Relaxed structures: P-6m2 NbN(10-10) on P63/m Nb3Se4(10-10)

12 cells of NbN(10-10) on 3 of Nb3Se4(10-10), with [2-42-9] along [0001]; the film is strained by +4.0% and −0.9% in the plane and −0.8% along its normal. The learned potential PET-MAD placed the film on the substrate, for up to three pairs of terminations. DFT then relaxed up to 6 Å on each side of the interface, with the rest of the substrate held and the rest of the film rigid, and the same atoms of each slab alone.

The interface (60 N, 96 Nb and 48 Se atoms), relaxed in r2SCAN+rVV10:
204
Lattice="-10.4088 0 0 -3.4696 -10.063 0 0 0 43.2" pbc="T T F"
Se -13.009 -8.203 7.267
Se -9.539 -8.203 7.267
Se -6.07 -8.203 7.267
Se -11.273 -5.091 7.591
Se -7.804 -5.091 7.591
Se -4.334 -5.091 7.591
Se -7.804 -1.363 7.79
Se -4.335 -1.363 7.79
Se -0.865 -1.363 7.79
Nb -9.538 -3.203 8.344
Nb -6.068 -3.203 8.344
Nb -2.599 -3.203 8.344
Nb -11.275 -8.818 9.058
Nb -7.805 -8.818 9.058
Nb -4.336 -8.818 9.058
Nb -9.543 -6.487 9.196
Nb -6.073 -6.487 9.196
Nb -2.603 -6.487 9.196
Nb -7.806 -2.141 10.314
Nb -4.336 -2.141 10.314
Nb -0.866 -2.141 10.314
Se -9.54 -0.082 10.64
Se -6.07 -0.082 10.64
Se -2.601 -0.082 10.64
Se -9.54 -4.046 10.726
Se -6.07 -4.046 10.726
Se -2.601 -4.046 10.726
Se -11.277 -7.118 11.013
Se -7.807 -7.118 11.013
Se -4.338 -7.118 11.013
Nb -11.276 -9.397 12.615
Nb -7.807 -9.397 12.615
Nb -4.337 -9.397 12.615
Se -7.807 -1.917 13.02
Se -4.337 -1.917 13.02
Se -0.867 -1.917 13.02
Se -13.011 -8.146 14.065
Se -9.541 -8.146 14.065
Se -6.072 -8.146 14.065
Nb -9.541 -0.666 14.47
Nb -6.072 -0.666 14.47
Nb -2.602 -0.666 14.47
Se -9.541 -3.022 15.978
Se -6.072 -3.022 15.978
Se -2.602 -3.022 15.978
Se -7.807 0 16.448
Se -4.337 0 16.448
Se -0.867 0 16.448
Se -11.276 -6.136 16.501
Se -7.807 -6.136 16.501
Se -4.337 -6.136 16.501
Nb -13.011 -8.017 16.859
Nb -9.541 -8.017 16.859
Nb -6.072 -8.017 16.859
Nb -11.276 -3.652 17.787
Nb -7.807 -3.652 17.787
Nb -4.337 -3.652 17.787
Nb -9.54 -1.377 18.007
Nb -6.079 -1.374 18.001
Nb -2.599 -1.38 18.008
Nb -4.319 -7.08 18.937
Nb -11.274 -7.087 18.95
Nb -7.794 -7.086 18.954
Se -12.998 -8.961 19.306
Se -9.533 -8.955 19.312
Se -6.061 -8.955 19.31
Se -9.547 -5.044 19.341
Se -6.088 -5.036 19.325
Se -2.57 -5.044 19.325
Se -7.804 -1.999 19.815
Se -4.345 -1.992 19.809
Se -0.861 -2.005 19.815
Nb -4.334 -4.364 21.177
Nb -11.241 -4.393 21.314
Nb -7.836 -4.357 21.282
Se -4.266 -6.943 21.738
Se -7.742 -6.922 21.801
Se -11.232 -6.957 21.882
Se -2.639 -3.166 22.621
Se -6.026 -3.22 22.717
Se -9.558 -3.026 22.697
Nb -5.931 -5.737 23.204
Nb -9.485 -5.539 23.184
Nb -2.679 -5.697 23.306
N -12.358 -6.625 25.066
N -8.316 -7.547 25.245
N -5.975 -5.909 25.195
N -9.94 -5.082 25.182
N -3.577 -4.346 25.184
N -10.581 -9.249 25.271
N -4.237 -8.434 25.269
N -7.667 -3.372 25.341
N -1.307 -2.543 25.307
N -5.357 -1.673 25.302
N -9.409 -0.837 25.297
N -3.056 -0.036 25.287
Nb -12.608 -8.879 25.843
Nb -5.67 -3.747 25.837
Nb -9.682 -2.93 25.843
Nb -3.33 -2.097 25.842
Nb -8.556 -9.696 25.859
Nb -6.226 -8.075 25.863
Nb -10.264 -7.218 25.873
Nb -3.943 -6.329 25.906
Nb -7.969 -5.476 25.925
Nb -1.598 -4.59 25.911
Nb -7.387 -1.275 25.879
Nb -1.019 -0.466 25.868
N -3.347 -9.673 27.605
N -7.401 -8.841 27.598
N -11.459 -7.987 27.58
N -5.093 -7.164 27.603
N -9.134 -6.317 27.609
N -2.762 -5.481 27.599
N -6.797 -4.638 27.605
N -10.838 -3.798 27.602
N -4.49 -2.968 27.574
N -8.549 -2.113 27.611
N -2.19 -1.288 27.603
N -6.238 -0.444 27.609
Nb -5.376 -9.25 28.427
Nb -9.425 -8.409 28.424
Nb -3.058 -7.579 28.424
Nb -7.104 -6.741 28.429
Nb -11.149 -5.898 28.424
Nb -4.788 -5.056 28.423
Nb -8.834 -4.212 28.433
Nb -2.476 -3.377 28.426
Nb -6.518 -2.544 28.427
Nb -10.57 -1.703 28.43
Nb -4.212 -0.868 28.421
Nb -8.265 -0.021 28.426
N -10.572 -9.251 30.12
N -4.212 -8.412 30.12
N -8.259 -7.574 30.12
N -12.307 -6.735 30.12
N -5.946 -5.897 30.12
N -9.994 -5.058 30.12
N -3.633 -4.22 30.12
N -7.681 -3.381 30.12
N -1.32 -2.542 30.12
N -5.368 -1.704 30.12
N -9.416 -0.865 30.12
N -3.055 -0.027 30.12
Nb -8.55 -9.67 30.956
Nb -12.598 -8.831 30.956
Nb -6.237 -7.993 30.956
Nb -10.285 -7.154 30.956
Nb -3.924 -6.316 30.956
Nb -7.972 -5.477 30.956
Nb -1.611 -4.638 30.956
Nb -5.659 -3.8 30.956
Nb -9.707 -2.961 30.956
Nb -3.346 -2.123 30.956
Nb -7.394 -1.284 30.956
Nb -1.033 -0.445 30.956
N -3.347 -9.668 32.652
N -7.395 -8.83 32.652
N -11.443 -7.991 32.652
N -5.082 -7.153 32.652
N -9.13 -6.314 32.652
N -2.769 -5.475 32.652
N -6.817 -4.637 32.652
N -10.865 -3.798 32.652
N -4.504 -2.96 32.652
N -8.552 -2.121 32.652
N -2.191 -1.282 32.652
N -6.239 -0.444 32.652
Nb -5.371 -9.249 33.498
Nb -9.419 -8.411 33.498
Nb -3.058 -7.572 33.498
Nb -7.106 -6.734 33.498
Nb -11.153 -5.895 33.498
Nb -4.793 -5.056 33.498
Nb -8.84 -4.218 33.498
Nb -2.479 -3.379 33.498
Nb -6.527 -2.541 33.498
Nb -10.575 -1.702 33.498
Nb -4.214 -0.864 33.498
Nb -8.262 -0.025 33.498
N -10.575 -9.249 35.193
N -4.214 -8.41 35.193
N -8.262 -7.572 35.193
N -12.31 -6.733 35.193
N -5.949 -5.894 35.193
N -9.997 -5.056 35.193
N -3.636 -4.217 35.193
N -7.684 -3.379 35.193
N -1.323 -2.54 35.193
N -5.37 -1.702 35.193
N -9.418 -0.863 35.193
N -3.057 -0.025 35.193
Nb -8.547 -9.665 35.971
Nb -12.595 -8.826 35.971
Nb -6.234 -7.987 35.971
Nb -10.282 -7.149 35.971
Nb -3.921 -6.31 35.971
Nb -7.969 -5.472 35.971
Nb -1.608 -4.633 35.971
Nb -5.656 -3.795 35.971
Nb -9.704 -2.956 35.971
Nb -3.343 -2.118 35.971
Nb -7.391 -1.279 35.971
Nb -1.03 -0.44 35.971

The strained slab of P-6m2 NbN(10-10) alone (60 N and 60 Nb atoms), relaxed in r2SCAN+rVV10:
120
Lattice="-10.4088 0 0 -3.4696 -10.063 0 0 0 24" pbc="T T F"
N -10.555 -9.239 6.69
N -4.194 -8.401 6.69
N -8.242 -7.562 6.69
N -12.29 -6.724 6.69
N -5.929 -5.885 6.69
N -9.977 -5.046 6.69
N -3.616 -4.208 6.69
N -7.664 -3.369 6.69
N -1.303 -2.531 6.69
N -5.351 -1.692 6.69
N -9.399 -0.853 6.69
N -3.038 -0.015 6.69
Nb -8.531 -9.658 7.256
Nb -12.579 -8.82 7.256
Nb -6.218 -7.981 7.256
Nb -10.266 -7.143 7.256
Nb -3.905 -6.304 7.256
Nb -7.953 -5.465 7.256
Nb -12.001 -4.627 7.256
Nb -5.64 -3.788 7.256
Nb -9.688 -2.95 7.256
Nb -3.327 -2.111 7.256
Nb -7.375 -1.273 7.256
Nb -1.014 -0.434 7.256
N -13.736 -9.658 9.012
N -7.375 -8.82 9.012
N -11.422 -7.981 9.012
N -5.061 -7.143 9.012
N -9.109 -6.304 9.012
N -2.748 -5.465 9.012
N -6.796 -4.627 9.012
N -10.844 -3.788 9.012
N -4.483 -2.95 9.012
N -8.531 -2.111 9.012
N -2.17 -1.273 9.012
N -6.218 -0.434 9.012
Nb -5.351 -9.239 9.83
Nb -9.399 -8.401 9.83
Nb -3.037 -7.562 9.83
Nb -7.085 -6.723 9.83
Nb -11.133 -5.885 9.83
Nb -4.772 -5.046 9.83
Nb -8.82 -4.208 9.83
Nb -2.459 -3.369 9.83
Nb -6.507 -2.531 9.83
Nb -10.555 -1.692 9.83
Nb -4.194 -0.853 9.83
Nb -8.242 -0.015 9.83
N -10.555 -9.239 11.524
N -4.194 -8.401 11.524
N -8.242 -7.562 11.524
N -12.289 -6.724 11.524
N -5.928 -5.885 11.524
N -9.976 -5.046 11.524
N -3.615 -4.208 11.524
N -7.663 -3.369 11.524
N -1.302 -2.531 11.524
N -5.35 -1.692 11.524
N -9.398 -0.853 11.524
N -3.037 -0.015 11.524
Nb -8.533 -9.658 12.36
Nb -12.58 -8.82 12.36
Nb -6.219 -7.981 12.36
Nb -10.267 -7.142 12.36
Nb -3.906 -6.304 12.36
Nb -7.954 -5.465 12.36
Nb -12.002 -4.627 12.36
Nb -5.641 -3.788 12.36
Nb -9.689 -2.949 12.36
Nb -3.328 -2.111 12.36
Nb -7.376 -1.272 12.36
Nb -1.015 -0.434 12.36
N -3.329 -9.657 14.056
N -7.377 -8.818 14.056
N -11.425 -7.979 14.056
N -5.064 -7.141 14.056
N -9.112 -6.302 14.056
N -2.751 -5.464 14.056
N -6.799 -4.625 14.056
N -10.847 -3.787 14.056
N -4.486 -2.948 14.056
N -8.534 -2.109 14.056
N -2.173 -1.271 14.056
N -6.221 -0.432 14.056
Nb -5.353 -9.238 14.901
Nb -9.401 -8.399 14.901
Nb -3.04 -7.56 14.901
Nb -7.088 -6.722 14.901
Nb -11.136 -5.883 14.901
Nb -4.775 -5.045 14.901
Nb -8.822 -4.206 14.901
Nb -2.462 -3.368 14.901
Nb -6.509 -2.529 14.901
Nb -10.557 -1.69 14.901
Nb -4.196 -0.852 14.901
Nb -8.244 -0.013 14.901
N -10.557 -9.237 16.597
N -4.196 -8.399 16.597
N -8.244 -7.56 16.597
N -12.292 -6.721 16.597
N -5.931 -5.883 16.597
N -9.979 -5.044 16.597
N -3.618 -4.206 16.597
N -7.666 -3.367 16.597
N -1.305 -2.529 16.597
N -5.353 -1.69 16.597
N -9.4 -0.851 16.597
N -3.039 -0.013 16.597
Nb -8.529 -9.653 17.375
Nb -12.577 -8.814 17.375
Nb -6.216 -7.976 17.375
Nb -10.264 -7.137 17.375
Nb -3.903 -6.299 17.375
Nb -7.951 -5.46 17.375
Nb -11.999 -4.622 17.375
Nb -5.638 -3.783 17.375
Nb -9.686 -2.944 17.375
Nb -3.325 -2.106 17.375
Nb -7.373 -1.267 17.375
Nb -1.012 -0.429 17.375

The interface (60 N, 96 Nb and 48 Se atoms), relaxed in r2SCAN+rVV10:
204
Lattice="-10.4088 0 0 -3.4696 -10.063 0 0 0 43.2" pbc="T T F"
Nb -11.274 -4.464 7.104
Nb -7.804 -4.464 7.104
Nb -4.335 -4.464 7.104
Se -11.271 -6.939 7.256
Se -7.801 -6.939 7.256
Se -4.332 -6.939 7.256
Se -9.542 -3.061 8.384
Se -6.073 -3.061 8.384
Se -2.603 -3.061 8.384
Nb -9.536 -5.701 8.791
Nb -6.066 -5.701 8.791
Nb -2.596 -5.701 8.791
Se -13.01 -8.035 10.307
Se -9.541 -8.035 10.307
Se -6.071 -8.035 10.307
Se -11.274 -5.017 10.784
Se -7.804 -5.017 10.784
Se -4.335 -5.017 10.784
Se -7.807 -1.09 10.85
Se -4.337 -1.09 10.85
Se -0.868 -1.09 10.85
Nb -9.542 -2.968 11.205
Nb -6.073 -2.968 11.205
Nb -2.603 -2.968 11.205
Nb -11.275 -8.666 12.115
Nb -7.805 -8.666 12.115
Nb -4.335 -8.666 12.115
Nb -9.541 -6.411 12.343
Nb -6.072 -6.411 12.343
Nb -2.602 -6.411 12.343
Nb -7.807 -2.046 13.271
Nb -4.337 -2.046 13.271
Nb -0.867 -2.046 13.271
Se -9.541 -3.927 13.629
Se -6.072 -3.927 13.629
Se -2.602 -3.927 13.629
Se -9.541 0 13.682
Se -6.072 0 13.682
Se -2.602 0 13.682
Se -11.276 -7.041 14.152
Se -7.807 -7.041 14.152
Se -4.337 -7.041 14.152
Nb -11.276 -9.397 15.66
Nb -7.807 -9.397 15.66
Nb -4.337 -9.397 15.66
Se -7.807 -1.917 16.065
Se -4.337 -1.917 16.065
Se -0.867 -1.917 16.065
Se -13.011 -8.146 17.11
Se -9.541 -8.146 17.11
Se -6.072 -8.146 17.11
Nb -9.541 -0.666 17.515
Nb -6.072 -0.666 17.515
Nb -2.602 -0.666 17.515
Se -9.541 -2.956 19.108
Se -6.064 -2.946 19.115
Se -2.603 -2.933 19.114
Se -11.277 -6.035 19.415
Se -7.805 -6.028 19.411
Se -4.331 -6.022 19.419
Se -11.276 -9.971 19.475
Se -7.799 -9.974 19.484
Se -4.345 -9.971 19.478
Nb -13.017 -7.914 19.845
Nb -9.534 -7.915 19.838
Nb -6.067 -7.908 19.834
Nb -11.294 -3.676 20.898
Nb -7.806 -3.664 20.903
Nb -4.328 -3.65 20.919
Nb -9.561 -1.222 21.024
Nb -6.061 -1.22 21.044
Nb -2.582 -1.23 21.073
Nb -11.277 -6.888 21.84
Nb -7.809 -6.877 21.836
Nb -4.335 -6.878 21.847
Se -13.017 -8.745 22.347
Se -9.544 -8.743 22.345
Se -6.072 -8.735 22.334
Se -9.527 -4.982 22.526
Se -6.06 -4.966 22.507
Se -2.595 -4.96 22.543
Se -0.839 -1.977 22.805
Se -7.821 -1.884 22.765
Se -4.345 -1.901 22.82
N -7.677 -9.797 25.434
N -11.719 -8.976 25.443
N -5.366 -8.128 25.448
N -9.425 -7.294 25.431
N -3.069 -6.482 25.428
N -7.12 -5.645 25.443
N -11.165 -4.794 25.446
N -4.799 -3.959 25.446
N -8.837 -3.115 25.45
N -2.476 -2.271 25.463
N -6.525 -1.425 25.47
N -10.576 -0.562 25.451
Nb -9.704 -9.399 26.012
Nb -3.346 -8.562 26.017
Nb -7.399 -7.718 26.023
Nb -11.442 -6.883 26.026
Nb -5.082 -6.049 26.024
Nb -9.138 -5.199 26.001
Nb -2.774 -4.368 25.992
Nb -6.818 -3.533 26.017
Nb -10.869 -2.689 25.987
Nb -4.503 -1.852 25.964
Nb -8.55 -1.005 26.008
Nb -2.19 -0.167 26.019
N -4.506 -9.397 27.769
N -8.554 -8.559 27.764
N -12.6 -7.719 27.767
N -6.24 -6.881 27.77
N -10.287 -6.041 27.764
N -3.924 -5.204 27.761
N -7.974 -4.365 27.763
N -1.611 -3.527 27.759
N -5.66 -2.691 27.762
N -9.71 -1.848 27.757
N -3.349 -1.01 27.759
N -7.397 -0.173 27.766
Nb -12.89 -9.818 28.582
Nb -6.529 -8.979 28.584
Nb -10.577 -8.139 28.583
Nb -4.215 -7.3 28.583
Nb -8.264 -6.461 28.582
Nb -12.311 -5.622 28.581
Nb -5.95 -4.783 28.582
Nb -9.999 -3.945 28.577
Nb -3.637 -3.107 28.576
Nb -7.685 -2.269 28.58
Nb -1.324 -1.432 28.579
Nb -5.371 -0.594 28.578
N -7.685 -9.816 30.275
N -11.733 -8.978 30.275
N -5.372 -8.139 30.275
N -9.419 -7.301 30.275
N -3.058 -6.462 30.275
N -7.106 -5.623 30.275
N -11.154 -4.785 30.275
N -4.793 -3.946 30.275
N -8.841 -3.108 30.275
N -2.48 -2.269 30.275
N -6.528 -1.43 30.275
N -10.576 -0.592 30.275
Nb -9.71 -9.396 31.11
Nb -3.349 -8.558 31.11
Nb -7.397 -7.719 31.11
Nb -11.445 -6.881 31.11
Nb -5.084 -6.042 31.11
Nb -9.132 -5.204 31.11
Nb -2.771 -4.365 31.11
Nb -6.819 -3.526 31.11
Nb -10.867 -2.688 31.11
Nb -4.506 -1.849 31.11
Nb -8.554 -1.011 31.11
Nb -2.193 -0.172 31.11
N -4.507 -9.395 32.806
N -8.555 -8.556 32.806
N -12.603 -7.718 32.806
N -6.242 -6.879 32.806
N -10.29 -6.041 32.806
N -3.929 -5.202 32.806
N -7.977 -4.363 32.806
N -1.616 -3.525 32.806
N -5.664 -2.686 32.806
N -9.712 -1.848 32.806
N -3.351 -1.009 32.806
N -7.399 -0.171 32.806
Nb -12.892 -9.815 33.652
Nb -6.531 -8.976 33.652
Nb -10.579 -8.137 33.652
Nb -4.218 -7.299 33.652
Nb -8.266 -6.46 33.652
Nb -12.313 -5.622 33.652
Nb -5.952 -4.783 33.652
Nb -10 -3.944 33.652
Nb -3.639 -3.106 33.652
Nb -7.687 -2.267 33.652
Nb -1.326 -1.429 33.652
Nb -5.374 -0.59 33.652
N -7.687 -9.814 35.347
N -11.735 -8.976 35.347
N -5.374 -8.137 35.347
N -9.422 -7.298 35.347
N -3.061 -6.46 35.347
N -7.109 -5.621 35.347
N -11.157 -4.783 35.347
N -4.796 -3.944 35.347
N -8.844 -3.105 35.347
N -2.483 -2.267 35.347
N -6.53 -1.428 35.347
N -10.578 -0.59 35.347
Nb -9.707 -9.391 36.125
Nb -3.346 -8.553 36.125
Nb -7.394 -7.714 36.125
Nb -11.442 -6.876 36.125
Nb -5.081 -6.037 36.125
Nb -9.129 -5.198 36.125
Nb -2.768 -4.36 36.125
Nb -6.816 -3.521 36.125
Nb -10.864 -2.683 36.125
Nb -4.503 -1.844 36.125
Nb -8.551 -1.005 36.125
Nb -2.19 -0.167 36.125
